Relaxed structures from a DFT study of a regular O atom near the interface of amorphous HfO2 on amorphous InGaZn4O7

They can include metastable forms and reference structures, such as a clean host or a free molecule. Learned potentials proposed many of the starting structures, and made any amorphous part.

A reaction's end (Ga11HHf40In11O157Zn44, charge +1), relaxed in HSE06:
264
Lattice="11 0 0 0 11 0 0 0 26.5684" pbc="T T T"
O 4.417 8.631 0.092
O 2.966 6.495 0.626
O 10.961 7.127 0.554
In 1.48 2.531 0.843
O 6.811 8.99 0.871
O 9.73 9.514 0.876
Zn 0.169 10.808 1.044
Zn 7.353 7.114 1.096
O 6.18 5.556 1.304
Zn 2.859 8.402 1.339
Zn 5.902 1.809 1.411
O 1.323 4.496 1.454
O 1.873 9.991 1.484
In 8.006 10.537 1.545
O 5.164 10.994 1.5
Zn 4.419 6.021 1.918
O 10.871 1.603 2.016
Zn 3.328 0.082 2.173
Zn 10.177 7.941 2.183
O 7.819 1.453 2.276
Zn 5.58 9.194 2.434
O 2.624 1.884 2.479
O 5.379 3.255 2.57
O 8.889 4.132 2.695
Zn 6.911 4.374 2.693
Ga 9.307 2.374 2.755
O 8.435 7.263 2.781
O 4.277 7.858 2.775
Zn 1.49 5.212 3.191
O 3.461 5.494 3.622
O 7.061 9.977 3.555
Zn 0.99 1.864 3.716
In 3.731 3.244 3.726
O 0.116 6.499 3.685
O 10.29 9.17 3.92
O 3.973 10.584 4.029
In 9.023 5.721 4.118
Zn 5.776 0.224 4.385
O 1.728 3.561 4.421
Ga 3.735 7.185 4.443
Zn 8.219 8.69 4.422
O 9.967 1.883 4.495
O 7.067 4.893 4.615
O 2.218 8.337 4.627
Zn 10.145 10.942 4.715
Ga 0.419 7.944 4.787
O 5 2.099 5.031
O 1.27 0.317 5.121
Ga 2.729 10.043 5.198
Zn 6.347 3.386 5.497
O 8.248 7.205 5.672
O 5.035 7.421 5.692
Zn 0.975 4.688 5.863
O 9.987 4.961 5.859
Zn 9.536 3.066 6.067
Zn 6.508 6.165 6.069
O 8.89 10.419 6.092
O 5.998 10.87 6.38
O 2.184 5.999 6.549
O 0.042 7.944 6.576
Zn 4.634 1.317 6.745
Ga 1.162 1.36 6.67
O 7.759 2.432 6.74
Zn 5.339 9.005 6.777
Ga 7.681 0.517 6.923
O 0.436 3.003 6.942
O 5.362 4.561 6.903
O 3.311 9.551 6.907
In 9.435 6.582 7.323
O 2.824 1.147 7.438
Zn 10.163 9.571 7.369
Zn 3.71 5.331 7.501
O 0.039 0.341 7.722
Zn 1.875 7.601 7.671
O 7.636 5.536 8.027
In 6.571 3.678 8.427
O 6.317 8.351 8.383
O 5.235 2.041 8.471
Ga 2.652 10.457 8.479
Zn 0.828 4.079 8.575
O 7.708 0.251 8.727
O 9.39 8.393 8.748
O 10.6 5.528 8.76
O 1.388 9.137 8.843
O 3.488 6.915 8.938
O 2.693 4.144 8.963
Zn 3.345 2.339 9.231
Zn 5.73 0.515 9.512
Ga 0.235 0.853 9.465
H 9.891 2.906 9.481
Zn 4.636 8.366 9.516
In 6.757 6.463 9.649
O 4.158 10.259 9.618
O 10.776 2.659 9.769
In 7.706 9.335 9.771
O 2.013 0.81 9.859
O 5.399 4.88 10.066
O 7.443 3.101 10.374
In 10.912 8.984 10.38
Zn 8.19 1.265 10.518
In 3.366 5.514 10.506
Ga 10.262 5.931 10.497
O 10.059 10.954 10.467
O 8.424 6.112 10.935
O 6.064 7.976 10.897
O 6.811 10.959 11.02
O 4.098 2.081 11.057
O 0.521 7.124 11.07
Zn 5.596 3.335 11.39
O 8.963 8.82 11.427
In 3.333 10.986 11.549
Zn 8.399 4.274 11.676
O 10.415 4.512 11.704
Zn 10.689 2.603 11.936
O 1.625 9.776 11.896
O 2.296 4.614 12.081
O 3.752 6.898 12.146
Zn 2.072 7.931 12.18
O 9.033 1.609 12.339
Zn 2.76 2.693 12.397
Zn 9.156 10.508 12.417
Zn 8.326 7.426 12.603
Ga 5.2 7.966 12.619
O 4.706 9.739 12.638
Zn 6.249 10.952 12.873
O 1.052 1.816 12.965
Zn 0.552 5.434 13.08
O 5.135 4.071 13.163
O 3.725 0.941 13.462
O 6.588 7.117 13.527
O 8.178 4.11 13.591
Zn 3.476 5.155 13.626
Zn 1.064 10.835 13.683
O 6.489 1.73 13.757
O 1.422 7.089 13.788
O 7.63 9.977 13.769
Ga 8.243 2.276 13.927
O 9.57 6.63 13.909
O 10.328 9.924 13.875
Zn 6.491 5.106 13.979
Zn 10.78 8.093 14.349
O 2.947 3.214 14.398
O 10.917 4.231 14.624
Zn 4.06 10.268 14.642
Hf 4.777 2.258 14.707
O 4.552 8.209 14.787
O 2.196 9.692 14.907
Hf 1.139 2.671 14.992
O 9.333 1.526 15.207
Hf 8.792 10.354 15.345
Hf 9.276 5.216 15.362
O 3.135 5.756 15.464
Hf 2.567 7.699 15.461
O 1.018 0.84 15.597
O 7.247 5.822 15.663
Hf 6.417 7.709 15.681
O 4.766 0.686 16.023
O 8.373 8.403 16.037
O 5.087 3.76 16.067
O 8.195 3.701 16.241
O 0.654 7.861 16.186
O 7.51 0.439 16.498
O 10.302 9.95 16.578
O 1.815 3.306 16.805
Hf 1.329 10.279 16.888
O 5.856 9.098 17.041
Hf 3.374 4.61 17.138
O 9.782 6.036 17.13
O 5.378 6.568 17.076
O 2.886 8.778 17.227
Hf 8.712 2.018 17.261
Hf 6.603 4.651 17.418
Hf 10.071 8.048 17.442
Hf 5.847 0.066 17.675
O 1.953 0.704 18.091
O 10.231 3.492 18.072
O 10.176 0.999 18.272
O 2.974 6.221 18.302
Hf 4.426 7.927 18.26
O 7.236 2.861 18.355
Hf 0.902 2.301 18.516
O 4.874 4.25 18.512
O 7.673 5.784 18.75
O 0.292 9.392 18.654
O 8.723 8.668 18.887
O 7.537 0.334 18.959
O 4.73 9.878 18.985
O 5.091 1.475 19.215
O 2.32 3.798 19.196
Hf 9.549 5.089 19.194
O 0.321 6.863 19.343
Hf 9.377 10.591 19.576
O 5.653 7.425 19.846
Hf 4.179 3.215 20.101
Hf 1.857 5.671 20.075
Hf 7.212 1.981 20.34
Hf 7.671 7.691 20.298
O 8.652 3.633 20.39
Hf 1.073 8.751 20.365
O 0.636 1.99 20.515
O 2.805 7.576 20.55
O 2.399 10.294 20.569
Hf 4.354 10.968 20.569
O 10.952 4.667 20.727
O 8.999 1.119 20.835
O 9.001 6.404 20.913
O 5.893 3.41 21.106
O 10.89 10.332 21.054
O 3.329 1.654 21.191
O 3.564 4.977 21.182
O 8.37 9.508 21.268
O 6.176 0.499 21.413
Hf 10.023 2.732 21.569
Hf 4.704 7.398 21.677
Hf 1.579 0.697 21.838
O 4.72 9.448 21.906
O 10.962 7.99 22.069
O 6.725 7.988 22.158
O 1.416 5.966 22.292
Hf 10.234 5.889 22.445
O 7.842 2.526 22.648
O 5.739 5.892 22.642
Hf 6.604 10.038 22.721
O 10.846 1.158 22.939
Hf 9.897 9.864 22.852
O 1.739 3.28 22.971
Hf 6.547 4.079 22.957
O 1.636 9.729 23.015
Hf 2.963 4.696 23.134
O 10.303 3.947 23.189
O 3.557 7.296 23.347
O 8.282 5.499 23.409
Hf 1.526 7.717 23.479
O 8.293 10.89 23.546
O 4.627 3.496 23.622
O 2.354 1.008 23.78
O 8.839 8.285 23.793
Hf 7.127 7.079 24.094
O 5.739 0.592 24.216
Hf 0.551 2.476 24.484
O 10.96 6.723 24.482
O 6.063 8.891 24.488
Hf 7.765 1.518 24.631
O 10.794 9.668 24.738
Hf 4.062 1.899 24.842
O 2.458 5.702 24.843
O 7.194 3.588 24.942
Zn 9.151 4.147 24.884
Hf 1.849 10.446 25
O 9.549 2.11 25.088
O 5.607 6.125 25.244
O 2.155 8.425 25.289
Hf 3.926 7.175 25.441
O 2.409 2.915 25.593
Hf 9.855 8.104 25.648
O 3.676 0.038 25.738
O 10.999 4.112 25.735
O 8.206 6.988 25.903
O 0.825 0.897 26.045
Hf 5.575 10.203 26.033
Zn 5.923 4.409 26.244
O 7.293 0.406 26.296
O 5.128 2.611 26.354
Hf 1.095 5.655 26.386
